Relaxed structures from a DFT study of an O vacancy in a stack of amorphous HfO2 between Ti3AlC(001) electrodes

They can include metastable forms and reference structures, such as a clean host or a free molecule. Learned potentials proposed many of the starting structures, and made any amorphous part.

A periodic cell (Al24C16Hf63O125Ti56, net moment 1.1 μB), relaxed in r2SCAN:
284
Lattice="11.7866 0 0 0 11.7866 0 0.6227 -0.4848 26.7096" pbc="T T T"
Al 10.182 2.474 0.014
Ti 1.817 8.129 0.006
Al 7.433 11.088 0.011
Al 4.376 2.116 0.079
Al 1.639 10.859 0.073
Al 7.412 5.147 0.231
Al 4.547 7.991 0.175
Ti 0.065 6.669 1.811
Ti 8.947 9.6 1.767
Ti 8.935 0.813 1.926
Ti 0.059 3.71 1.923
Ti 2.983 3.675 1.868
Ti 8.98 6.713 1.938
Ti 5.946 0.712 1.957
C 1.536 2.195 1.99
C 4.486 5.13 2.036
C 10.374 5.193 1.951
Ti 2.974 6.553 2.028
C 7.468 8.113 1.962
Ti 0.098 9.598 1.987
Ti 5.997 9.577 2.001
C 4.479 11.011 1.994
C 10.386 11.071 1.992
Ti 2.987 0.678 2.068
C 7.411 2.219 2.057
Ti 5.92 3.638 2.143
Ti 8.884 3.724 2.117
C 1.55 8.089 2.079
Ti 0.075 0.732 2.211
Ti 5.989 6.614 2.2
Ti 3.071 9.5 2.206
Al 10.399 8.126 4.048
Ti 7.544 8.26 4.048
Ti 7.411 2.072 4.129
Al 4.477 2.172 4.108
Al 10.36 2.242 4.095
Ti 1.589 2.34 4.069
Ti 4.341 5.047 4.117
Al 1.522 5.131 4.097
Al 7.473 5.136 4.094
Ti 10.524 5.24 4.059
Ti 1.447 7.937 4.125
Al 4.507 8.07 4.103
Al 1.534 11.025 4.111
Ti 10.237 11.009 4.084
Ti 4.625 11.081 4.106
Al 7.442 11.063 4.09
Ti 5.975 6.609 5.971
Ti 8.934 6.66 6.046
Ti 3.052 9.53 6.039
Ti 3.009 0.72 6.125
Ti 11.789 0.8 6.061
C 1.535 2.204 6.106
Ti 8.958 3.641 6.139
Ti 5.959 3.652 6.144
C 10.39 5.176 6.129
C 7.425 8.102 6.117
Ti 11.829 9.568 6.116
C 7.421 2.201 6.206
C 4.5 5.128 6.21
Ti 2.993 6.559 6.206
C 1.551 8.099 6.198
Ti 5.988 9.599 6.247
C 4.475 11.022 6.206
C 10.371 11.074 6.161
Ti 5.936 0.726 6.322
Ti 3.08 3.596 6.336
Ti 11.888 3.719 6.304
Ti 8.861 9.623 6.295
Ti 8.868 0.723 6.356
Ti 11.88 6.623 6.382
Al 7.456 5.211 7.944
Al 1.489 11.083 7.947
Al 4.572 7.937 7.987
Al 1.69 5.117 8.101
Al 10.312 8.105 8.05
Al 4.431 2.026 8.211
Ti 1.521 2.081 8.16
Al 10.388 2.247 8.212
Ti 10.176 5.224 8.197
Ti 7.436 7.917 8.201
Ti 1.78 8.466 8.217
Al 7.332 11.104 8.238
Ti 7.406 2.431 8.285
Ti 4.848 5.051 8.307
Ti 4.216 10.935 8.325
Ti 10.41 10.942 8.273
O 4.088 1.119 9.919
O 1.636 5.3 9.924
Hf 11.93 6.912 9.946
O 6.715 11.198 9.953
O 1.284 2.264 10.087
O 10.548 2.628 10.057
O 10.663 5.312 10.099
Hf 3.386 6.571 10.22
O 7.415 8.092 10.243
O 4.19 10.082 10.156
O 10.211 10.79 10.243
O 7.32 2.416 10.281
O 4.735 4.964 10.614
O 1.868 8.061 10.601
Hf 6.556 6.152 10.786
Hf 9.339 8.967 10.773
O 1.356 -0.193 10.935
Hf 11.258 0.698 10.858
Hf 0.267 3.955 10.867
Hf 5.949 1.028 11.002
Hf 5.95 9.532 11.056
O 4.996 7.543 11.162
Hf 2.484 9.965 11.192
Hf 2.688 1.59 11.445
O 8.283 5.237 11.419
O 10.927 7.92 11.421
Hf 8.698 3.151 11.661
O 9.541 1.334 11.825
O 0.394 5.861 11.999
O 8.089 10.094 12.014
O 4.539 2.427 12.088
O 2.156 3.598 12.135
O 5.403 11.18 12.17
O 10.568 3.959 12.389
Hf 10.056 6.057 12.449
O 8.732 7.644 12.516
O 0.796 1.617 12.576
O 3.082 6.323 12.584
O 2.973 -0.052 12.738
O 7.144 1.079 12.654
Hf 4.122 4.315 12.669
O 10.99 11.401 12.686
O 3.672 9.204 12.756
O 1.119 9.538 12.841
O 6.183 8.689 12.92
Hf 8.963 -0.147 13.021
O 5.75 5.66 12.991
Hf 1.115 7.508 12.979
O 7.581 3.492 13.276
Hf 4.614 7.523 13.461
Hf 1.02 11.478 13.545
Hf 7.882 8.73 13.937
O 11.187 7.054 14.004
Hf 4.582 10.828 13.979
Hf 1.054 3.096 14.052
O 9.546 9.957 14.245
O 9.137 5.552 14.363
Hf 6.78 1.887 14.486
O 2.978 4.008 14.492
O 8.703 1.036 14.617
Hf 7.045 5.024 14.606
O 6.821 10.606 14.563
O 4.844 0.977 14.75
O 5.438 3.525 14.703
O 11.251 2.298 14.778
O 2.048 7.593 14.769
O 6.898 7.204 14.945
O 2.063 1.571 15.011
O 4.65 8.964 15.154
O 2.725 10.736 15.206
O 0.715 4.937 15.268
O 4.332 6.505 15.332
O 11.994 11.133 15.362
Hf 10.669 5.898 15.672
Hf 3.826 2.541 15.771
O 7.963 3.237 15.758
Hf 2.564 5.684 15.885
Hf 10.587 9.815 15.938
Hf 9.825 1.979 16.019
Hf 2.822 8.896 16.116
O 8.591 8.981 16.328
Hf 7.55 10.843 16.421
O 9.556 -0.271 16.538
O 6.789 0.927 16.465
O 10.259 3.996 16.597
O 11.115 7.848 16.637
O 6.631 5.252 16.657
Hf 5.785 7.517 16.679
Hf 1.671 0.088 16.816
O 3.488 4.327 16.992
O 9.212 6.255 17.096
O 6.162 9.658 17.242
O 2.008 7.099 17.344
O 1.369 9.826 17.289
O 11.517 1.064 17.37
O 2.249 2.069 17.433
Hf 8.421 4.408 17.422
O 4.927 2.383 17.594
O 3.655 -0.179 17.673
O 3.956 8.698 17.847
O 8.957 1.936 17.987
O 4.741 6.384 17.971
Hf 9.103 8.02 18.118
O 10.443 9.781 18.13
O 7.132 7.396 18.277
Hf 6.895 1.506 18.365
Hf 5.038 4.416 18.405
Hf 0.472 8.36 18.397
O 7.862 11.434 18.491
Hf 9.899 0.045 18.588
Hf 0.563 2.45 18.712
O 6.994 3.537 18.705
Hf 4.933 10.336 18.718
O 11.879 4.34 19.04
O 1.64 0.305 19.137
Hf 3.52 1.474 19.052
O 9.034 4.824 19.348
Hf 3.324 7.117 19.278
O 10.705 7.277 19.387
O 5.434 0.504 19.494
O 10.854 1.599 19.831
O 3.535 5.189 19.792
O 1.458 7.415 19.886
O 2.044 2.746 20.005
O 8.496 8.581 19.985
O 4.798 2.986 20.098
O 6.095 5.355 20.125
O 0.476 9.691 20.063
Hf 10.743 5.368 20.195
O 6.195 9.588 20.183
Hf 6.738 7.39 20.288
O 3.57 9.979 20.273
O 9.37 11.406 20.622
O 7.685 1.928 20.719
Hf 7.673 4.07 20.693
O 4.688 7.621 20.696
Hf 1.851 10.987 20.934
O 3.446 0.881 21.119
Hf 9.635 1.515 21.358
O 8.091 6.138 21.396
Hf 8.021 10.026 21.35
Hf 4.541 4.792 21.546
Hf 11.619 8.354 21.5
Hf 5.356 1.522 21.583
O 0.831 0.748 21.809
O 11.318 6.227 21.912
Hf 4.822 9.461 21.932
Hf 1.914 2.452 21.981
O 6.18 11.323 22.063
O 6.273 3.478 22.217
O 6.868 8.412 22.259
O 9.814 8.88 22.267
O 3.734 3.147 22.497
O 0.598 3.862 22.59
O 3.075 5.66 22.622
O 1.375 7.72 22.555
O 0.64 10.112 22.603
O 5.695 6.035 22.844
O 3.194 10.557 22.761
O 10.548 1.727 23.08
Hf 7.545 6.636 23.272
O 8.367 10.728 23.267
Hf 1.136 5.831 23.399
O 4.031 8.262 23.364
Hf 10.425 3.841 23.539
O 5.105 1.327 23.65
O 8.443 4.668 23.621
Hf 12.097 0.228 23.774
O 2.17 1.533 23.893
Hf 2.066 9.022 23.926
Hf 6.879 -0.077 24.176
Hf 6.881 3.557 24.271
Hf 4.166 6.439 24.293
Hf 9.681 9.295 24.285
Hf 3.658 -0.029 24.595
O 7.702 1.772 24.584
O 11.322 5.334 24.588
O 5.305 10.526 24.57
Hf 3.57 2.985 24.709
O 5.011 4.434 24.65
O 8.444 7.709 24.678
O 11.395 8.296 24.738
O 10.684 10.966 24.676
O 2.264 4.54 24.848
O 2.204 7.094 24.805
O 1.728 10.898 24.908
O 10.331 3.12 25.349
O 11.956 1.05 25.676
Ti 10.932 4.71 26.531
Al 11.234 7.797 26.513
Ti 7.902 7.489 26.582
Ti 5.147 10.282 26.606
Ti 11.131 11.01 26.65
Ti 1.831 1.53 26.658
Ti 7.936 1.821 26.683
Al 2.111 4.616 26.693
Ti 5.394 4.717 26.678

A periodic cell (Al24C16Hf63O125Ti56, net moment 1 μB), relaxed in r2SCAN:
284
Lattice="11.7866 0 0 0 11.7866 0 0.6227 -0.4848 26.7096" pbc="T T T"
Al 10.184 2.474 0.011
Ti 1.816 8.127 0.003
Al 7.434 11.09 0.009
Al 4.374 2.116 0.076
Al 1.634 10.868 0.077
Al 7.41 5.148 0.228
Al 4.547 7.994 0.173
Ti 0.065 6.668 1.808
Ti 8.945 9.602 1.767
Ti 8.935 0.816 1.925
Ti 0.056 3.71 1.922
Ti 2.981 3.678 1.866
C 10.372 5.194 1.949
Ti 8.979 6.715 1.935
Ti 5.945 0.714 1.955
C 1.535 2.198 1.99
C 4.484 5.132 2.034
Ti 2.974 6.555 2.024
C 7.467 8.116 1.959
Ti 0.095 9.598 1.985
Ti 5.996 9.579 1.999
C 4.477 11.013 1.992
C 10.385 11.072 1.991
Ti 2.988 0.682 2.069
C 7.41 2.221 2.054
Ti 5.917 3.638 2.14
Ti 8.882 3.726 2.114
C 1.548 8.091 2.076
Ti 0.076 0.732 2.209
Ti 5.989 6.615 2.197
Ti 3.068 9.502 2.201
Al 10.398 8.127 4.046
Ti 7.543 8.262 4.046
Ti 7.41 2.074 4.127
Al 4.476 2.174 4.106
Al 10.359 2.243 4.092
Ti 1.588 2.342 4.068
Ti 4.34 5.05 4.115
Al 1.521 5.133 4.094
Al 7.472 5.137 4.092
Ti 10.523 5.242 4.056
Ti 1.447 7.938 4.123
Al 4.505 8.072 4.099
Al 1.533 11.026 4.108
Ti 10.236 11.011 4.082
Ti 4.623 11.083 4.103
Al 7.441 11.064 4.088
Ti 5.974 6.61 5.969
Ti 8.933 6.662 6.044
Ti 3.051 9.531 6.037
Ti 3.009 0.722 6.123
Ti 11.788 0.801 6.058
C 1.534 2.206 6.105
Ti 8.956 3.643 6.137
Ti 5.958 3.653 6.142
C 10.389 5.177 6.127
C 7.424 8.104 6.114
Ti 11.828 9.569 6.114
C 7.42 2.203 6.204
C 4.498 5.13 6.208
Ti 2.992 6.56 6.204
C 1.551 8.101 6.195
Ti 5.987 9.6 6.244
C 4.474 11.024 6.204
C 10.37 11.076 6.159
Ti 5.935 0.728 6.319
Ti 3.078 3.598 6.334
Ti 11.886 3.721 6.302
Ti 8.86 9.625 6.292
Ti 8.867 0.725 6.353
Ti 11.879 6.624 6.379
Al 7.454 5.212 7.941
Al 1.489 11.084 7.944
Al 4.572 7.939 7.985
Al 10.311 8.107 8.047
Al 1.689 5.119 8.099
Al 4.43 2.027 8.208
Ti 1.52 2.082 8.158
Al 10.387 2.248 8.21
Ti 10.175 5.226 8.195
Ti 7.435 7.919 8.197
Ti 1.779 8.468 8.214
Al 7.332 11.105 8.235
Ti 7.404 2.433 8.282
Ti 4.847 5.052 8.305
Ti 4.215 10.937 8.322
Ti 10.409 10.944 8.27
O 4.087 1.118 9.916
O 1.636 5.303 9.921
Hf 11.929 6.915 9.943
O 6.713 11.2 9.95
O 1.282 2.266 10.085
O 10.546 2.631 10.056
O 10.662 5.315 10.097
Hf 3.385 6.575 10.216
O 7.414 8.092 10.24
O 4.188 10.081 10.152
O 10.211 10.792 10.24
O 7.319 2.416 10.279
O 4.732 4.964 10.609
O 1.866 8.064 10.598
Hf 6.556 6.153 10.782
Hf 9.339 8.968 10.769
O 1.355 -0.191 10.93
Hf 11.257 0.701 10.856
Hf 0.267 3.957 10.864
Hf 5.948 1.029 11.001
Hf 5.95 9.533 11.05
O 4.996 7.543 11.159
Hf 2.483 9.967 11.19
Hf 2.687 1.59 11.442
O 8.282 5.239 11.417
O 10.927 7.923 11.418
Hf 8.701 3.154 11.654
O 9.538 1.335 11.822
O 0.395 5.865 11.995
O 8.088 10.095 12.009
O 4.537 2.428 12.085
O 2.154 3.6 12.131
O 5.399 11.18 12.165
O 10.569 3.961 12.387
Hf 10.057 6.06 12.446
O 8.731 7.645 12.512
O 0.796 1.618 12.573
O 3.082 6.324 12.581
O 2.971 -0.053 12.735
O 7.141 1.075 12.654
Hf 4.118 4.319 12.658
O 10.99 11.404 12.684
O 3.669 9.201 12.754
O 1.117 9.54 12.838
O 6.182 8.693 12.915
Hf 8.962 -0.146 13.018
O 5.748 5.658 12.988
Hf 1.117 7.51 12.976
O 7.583 3.489 13.272
Hf 4.617 7.524 13.459
Hf 1.019 11.479 13.543
Hf 7.881 8.731 13.932
Hf 1.055 3.096 14.049
O 11.188 7.056 14.001
Hf 4.582 10.826 13.976
O 9.545 9.957 14.241
O 9.137 5.553 14.36
Hf 6.78 1.886 14.485
O 2.981 4.008 14.488
O 8.704 1.035 14.616
Hf 7.047 5.023 14.598
O 6.821 10.606 14.56
O 4.845 0.975 14.747
O 5.442 3.523 14.707
O 11.253 2.296 14.775
O 2.046 7.592 14.768
O 6.894 7.205 14.936
O 2.064 1.57 15.006
O 4.652 8.965 15.149
O 2.726 10.734 15.204
O 0.715 4.936 15.264
O 4.33 6.508 15.332
O 11.996 11.129 15.361
Hf 10.671 5.899 15.669
Hf 3.828 2.54 15.766
O 7.965 3.236 15.755
Hf 2.565 5.682 15.883
Hf 10.587 9.812 15.933
Hf 9.826 1.98 16.016
Hf 2.826 8.893 16.113
O 8.593 8.978 16.325
Hf 7.552 10.841 16.418
O 9.558 -0.273 16.535
O 6.789 0.925 16.463
O 10.26 3.996 16.593
O 6.638 5.259 16.647
O 11.119 7.848 16.634
Hf 5.789 7.511 16.677
Hf 1.673 0.084 16.814
O 3.486 4.325 16.991
O 9.217 6.255 17.096
O 6.166 9.654 17.239
O 2.011 7.097 17.343
O 1.376 9.823 17.289
O 11.518 1.063 17.367
O 2.251 2.065 17.429
Hf 8.42 4.41 17.416
O 4.926 2.381 17.592
O 3.659 -0.183 17.67
O 3.962 8.693 17.844
O 8.958 1.934 17.984
O 4.745 6.378 17.971
Hf 9.106 8.019 18.116
O 10.447 9.78 18.126
O 7.136 7.393 18.276
Hf 6.898 1.505 18.363
Hf 5.034 4.41 18.407
Hf 0.475 8.358 18.394
O 7.864 11.432 18.488
Hf 9.901 0.044 18.584
Hf 0.565 2.45 18.706
O 6.993 3.538 18.699
Hf 4.937 10.334 18.713
Hf 3.522 1.469 19.048
O 11.881 4.34 19.036
O 1.643 0.3 19.133
O 9.036 4.819 19.344
Hf 3.327 7.115 19.275
O 10.708 7.276 19.385
O 5.436 0.503 19.492
O 10.856 1.6 19.827
O 3.535 5.187 19.794
O 1.461 7.415 19.884
O 2.045 2.742 20
O 8.498 8.581 19.983
O 4.798 2.984 20.096
O 6.096 5.352 20.125
O 0.477 9.689 20.061
Hf 10.744 5.366 20.192
O 6.197 9.587 20.18
Hf 6.741 7.388 20.286
O 3.573 9.977 20.268
O 9.373 11.406 20.62
O 7.689 1.929 20.712
Hf 7.675 4.068 20.689
O 4.69 7.62 20.693
Hf 1.854 10.984 20.93
O 3.447 0.879 21.116
Hf 8.024 10.025 21.347
Hf 9.639 1.515 21.354
O 8.095 6.136 21.391
Hf 4.543 4.79 21.547
Hf 11.621 8.351 21.497
Hf 5.355 1.52 21.581
O 0.832 0.744 21.805
O 11.321 6.225 21.909
Hf 4.826 9.463 21.926
Hf 1.915 2.448 21.976
O 6.181 11.321 22.06
O 6.273 3.475 22.214
O 6.871 8.411 22.255
O 9.817 8.878 22.265
O 3.733 3.144 22.494
O 0.599 3.86 22.585
O 3.08 5.657 22.626
O 1.378 7.715 22.553
O 0.644 10.107 22.601
O 5.7 6.033 22.841
O 3.196 10.556 22.756
O 10.552 1.721 23.077
Hf 7.55 6.635 23.269
O 8.368 10.727 23.264
Hf 1.137 5.827 23.398
O 4.035 8.263 23.36
Hf 10.426 3.836 23.535
O 5.104 1.323 23.645
O 8.445 4.667 23.618
Hf 12.101 0.224 23.772
O 2.171 1.528 23.888
Hf 2.071 9.018 23.919
Hf 6.879 -0.077 24.173
Hf 6.88 3.561 24.27
Hf 4.173 6.443 24.29
Hf 9.684 9.293 24.282
Hf 3.66 -0.027 24.593
O 7.697 1.774 24.58
O 5.008 4.434 24.647
O 11.32 5.331 24.583
O 5.305 10.524 24.569
Hf 3.566 2.986 24.707
O 8.445 7.709 24.676
O 11.394 8.291 24.736
O 10.688 10.962 24.674
O 2.252 4.531 24.849
O 2.208 7.09 24.801
O 1.733 10.889 24.908
O 10.327 3.115 25.345
O 11.959 1.048 25.673
Ti 10.93 4.708 26.529
Al 11.234 7.797 26.512
Ti 7.9 7.49 26.579
Ti 5.154 10.288 26.604
Ti 11.129 11.009 26.648
Ti 1.83 1.531 26.659
Ti 7.938 1.823 26.68
Al 2.108 4.616 26.692
Ti 5.392 4.72 26.676

A periodic cell (Al24C16Hf63O125Ti56, net moment 1.1 μB), relaxed in r2SCAN:
284
Lattice="11.7866 0 0 0 11.7866 0 0.6227 -0.4848 26.7096" pbc="T T T"
Al 10.19 2.463 0.011
Ti 1.821 8.126 0.008
Al 4.371 2.138 0.087
Al 1.655 10.859 0.068
Al 4.548 7.99 0.182
Al 7.41 5.152 0.258
Ti 8.935 9.616 1.734
Ti 0.092 6.636 1.827
Ti 5.975 0.684 1.897
Ti 8.938 0.804 1.905
Ti 0.056 3.693 1.921
Ti 2.974 3.685 1.868
Ti 8.995 6.714 1.947
C 1.544 2.188 1.986
C 7.412 2.21 2.047
C 4.491 5.127 2.041
C 10.376 5.182 1.953
Ti 2.986 6.554 2.036
C 7.475 8.109 1.96
Ti 0.104 9.59 1.994
Ti 6.013 9.582 1.967
C 4.489 11.007 1.986
C 10.395 11.065 1.984
Ti 3.004 0.68 2.057
Ti 5.914 3.626 2.14
Ti 8.883 3.717 2.121
C 1.559 8.084 2.081
Ti 0.085 0.725 2.211
Ti 5.992 6.615 2.208
Ti 3.079 9.499 2.201
Al 10.405 8.122 4.048
Ti 7.548 8.267 4.044
Ti 7.407 2.057 4.12
Al 4.485 2.163 4.101
Al 10.361 2.23 4.09
Ti 1.597 2.336 4.066
Ti 4.343 5.04 4.119
Al 1.527 5.125 4.099
Al 7.474 5.128 4.092
Ti 10.532 5.232 4.059
Ti 1.456 7.931 4.127
Al 4.515 8.072 4.101
Al 1.544 11.021 4.106
Ti 10.237 11.002 4.075
Ti 4.643 11.081 4.097
Al 7.448 11.06 4.078
Ti 5.979 6.605 5.966
Ti 8.938 6.657 6.039
Ti 3.056 9.527 6.034
Ti 3.017 0.718 6.119
Ti 11.795 0.792 6.054
C 1.539 2.199 6.102
Ti 5.959 3.643 6.14
Ti 8.96 3.637 6.13
C 10.393 5.171 6.127
C 7.429 8.098 6.112
Ti 11.832 9.562 6.111
C 7.426 2.196 6.198
C 4.504 5.125 6.211
Ti 2.997 6.555 6.205
C 1.556 8.095 6.199
Ti 5.993 9.595 6.245
C 4.48 11.018 6.199
C 10.375 11.069 6.154
Ti 5.942 0.72 6.32
Ti 3.082 3.594 6.334
Ti 11.89 3.713 6.3
Ti 8.863 9.621 6.292
Ti 8.872 0.719 6.35
Ti 11.885 6.617 6.381
Al 7.457 5.207 7.936
Al 1.494 11.079 7.942
Al 4.575 7.933 7.986
Al 10.312 8.099 8.045
Al 1.692 5.112 8.101
Al 4.433 2.022 8.205
Ti 1.527 2.078 8.156
Al 10.393 2.241 8.207
Ti 10.176 5.22 8.193
Ti 7.437 7.912 8.197
Ti 1.781 8.463 8.216
Al 7.336 11.1 8.235
Ti 7.412 2.428 8.277
Ti 4.851 5.05 8.306
Ti 4.223 10.931 8.32
Ti 10.415 10.934 8.267
O 4.088 1.128 9.912
O 1.634 5.297 9.923
Hf 11.928 6.907 9.944
O 6.709 11.196 9.946
O 10.56 2.619 10.048
O 1.296 2.274 10.08
O 10.664 5.305 10.092
Hf 3.384 6.568 10.222
O 7.409 8.092 10.237
O 4.187 10.085 10.152
O 10.215 10.783 10.235
O 7.315 2.419 10.27
O 4.738 4.965 10.613
O 1.865 8.06 10.595
Hf 6.552 6.152 10.792
Hf 9.333 8.964 10.77
O 1.358 -0.189 10.924
Hf 11.257 0.694 10.854
Hf 0.263 3.95 10.87
Hf 5.945 1.028 10.992
Hf 5.946 9.533 11.059
O 4.99 7.546 11.158
Hf 2.479 9.966 11.188
Hf 2.688 1.596 11.444
O 8.279 5.23 11.41
O 10.923 7.916 11.416
Hf 8.679 3.14 11.67
O 9.534 1.327 11.808
O 0.386 5.856 11.999
O 8.083 10.096 12.003
O 4.539 2.429 12.086
O 2.156 3.599 12.139
O 5.402 11.186 12.167
O 10.555 3.953 12.386
Hf 10.045 6.052 12.447
O 8.723 7.643 12.507
O 7.145 1.096 12.639
O 0.793 1.621 12.569
O 3.078 6.323 12.582
O 2.968 -0.049 12.734
Hf 4.124 4.312 12.684
O 3.672 9.21 12.748
O 10.988 11.405 12.682
O 1.115 9.54 12.837
O 6.182 8.684 12.919
Hf 8.959 -0.148 13.016
O 5.747 5.667 12.991
Hf 1.102 7.508 12.978
O 7.561 3.504 13.274
Hf 4.605 7.526 13.46
Hf 1.017 11.482 13.546
Hf 7.88 8.729 13.938
O 11.175 7.057 13.999
Hf 4.572 10.833 13.976
Hf 1.045 3.1 14.053
O 9.545 9.954 14.229
O 9.125 5.558 14.357
Hf 6.764 1.894 14.478
O 2.966 4.008 14.496
O 6.82 10.609 14.55
O 8.693 1.051 14.598
Hf 7.034 5.029 14.617
O 4.83 0.982 14.744
O 5.418 3.532 14.692
O 11.25 2.286 14.773
O 2.039 7.596 14.765
O 2.053 1.572 15.016
O 6.891 7.205 14.951
O 4.638 8.969 15.147
O 2.712 10.74 15.197
O 0.705 4.943 15.258
O 4.323 6.508 15.331
O 11.986 11.144 15.361
O 7.948 3.246 15.745
Hf 10.658 5.898 15.67
Hf 3.806 2.543 15.78
Hf 2.554 5.687 15.887
Hf 10.585 9.816 15.931
Hf 9.812 1.984 16.006
Hf 2.807 8.903 16.112
O 8.584 8.98 16.308
O 6.776 0.931 16.444
Hf 7.546 10.849 16.412
O 9.546 -0.27 16.514
O 10.249 4 16.576
O 11.107 7.839 16.632
O 6.619 5.244 16.67
Hf 5.773 7.527 16.676
Hf 1.655 0.104 16.817
O 3.485 4.331 16.991
O 9.204 6.246 17.103
O 6.151 9.66 17.224
O 2.002 7.1 17.343
O 1.358 9.827 17.289
O 11.498 1.07 17.389
Hf 8.421 4.394 17.427
O 2.218 2.065 17.456
O 4.913 2.383 17.592
O 3.629 -0.178 17.669
O 3.95 8.699 17.836
O 8.937 1.957 17.961
O 4.74 6.392 17.974
Hf 9.111 8.024 18.1
O 10.445 9.775 18.102
O 7.135 7.406 18.27
Hf 6.875 1.504 18.352
Hf 5.042 4.425 18.397
Hf 0.465 8.354 18.401
O 7.832 11.443 18.473
Hf 9.888 0.067 18.576
O 6.983 3.528 18.7
Hf 4.924 10.344 18.697
Hf 0.473 2.374 18.831
Hf 3.494 1.488 19.046
O 11.832 4.284 19.116
O 1.615 0.297 19.157
Hf 3.326 7.128 19.282
O 9.039 4.779 19.358
O 10.698 7.267 19.375
O 5.41 0.501 19.482
O 3.542 5.197 19.794
O 10.75 1.537 19.924
O 1.46 7.412 19.886
O 2.032 2.736 20.027
O 8.514 8.585 19.98
O 4.789 2.989 20.096
O 6.114 5.345 20.128
O 6.203 9.579 20.146
O 12.253 9.676 20.08
Hf 10.719 5.381 20.226
Hf 6.758 7.384 20.271
O 3.568 9.961 20.257
O 9.462 11.244 20.481
O 7.608 1.86 20.687
Hf 7.679 4.014 20.687
O 4.712 7.608 20.696
Hf 1.856 10.976 20.93
O 3.447 0.875 21.114
Hf 8.007 10.06 21.293
O 8.12 6.149 21.374
Hf 9.461 1.251 21.536
Hf 4.549 4.802 21.541
Hf 11.583 8.396 21.534
Hf 5.347 1.523 21.551
O 0.879 0.729 21.825
O 11.275 6.288 21.939
Hf 4.833 9.463 21.905
Hf 1.911 2.459 21.998
O 6.091 11.239 22.066
O 6.281 3.482 22.214
O 6.91 8.458 22.265
O 9.754 9.008 22.362
O 3.737 3.152 22.495
O 0.591 3.897 22.553
O 3.085 5.674 22.627
O 1.357 7.737 22.565
O 0.637 10.102 22.621
O 8.476 -0.214 22.766
O 5.724 6.04 22.845
O 3.208 10.552 22.756
O 10.636 1.721 23.085
Hf 7.575 6.657 23.243
Hf 1.127 5.838 23.405
O 4.062 8.273 23.367
Hf 10.428 3.792 23.515
O 5.135 1.337 23.637
O 8.466 4.719 23.643
Hf 12.108 0.223 23.776
O 2.177 1.545 23.918
Hf 2.124 9.027 23.914
Hf 6.929 0.035 24.07
Hf 6.894 3.635 24.26
Hf 4.184 6.447 24.291
Hf 9.796 9.187 24.396
Hf 3.693 -0.027 24.586
O 7.69 1.856 24.616
O 11.329 5.291 24.587
O 5.375 10.59 24.609
Hf 3.579 2.994 24.709
O 5.008 4.454 24.652
O 8.47 7.663 24.695
O 10.687 10.935 24.66
O 2.257 4.535 24.845
O 2.226 7.098 24.799
O 11.416 8.185 24.811
O 1.755 10.892 24.907
O 10.302 3.097 25.349
O 11.961 1.032 25.677
Ti 10.921 4.688 26.528
Ti 7.899 7.457 26.585
Al 11.244 7.726 26.605
Ti 5.135 10.272 26.59
Al 8.088 10.609 26.596
Ti 1.839 1.522 26.653
Ti 7.958 1.871 26.678
Al 2.107 4.611 26.687
Ti 5.393 4.724 26.686
Ti 11.171 11.01 26.652
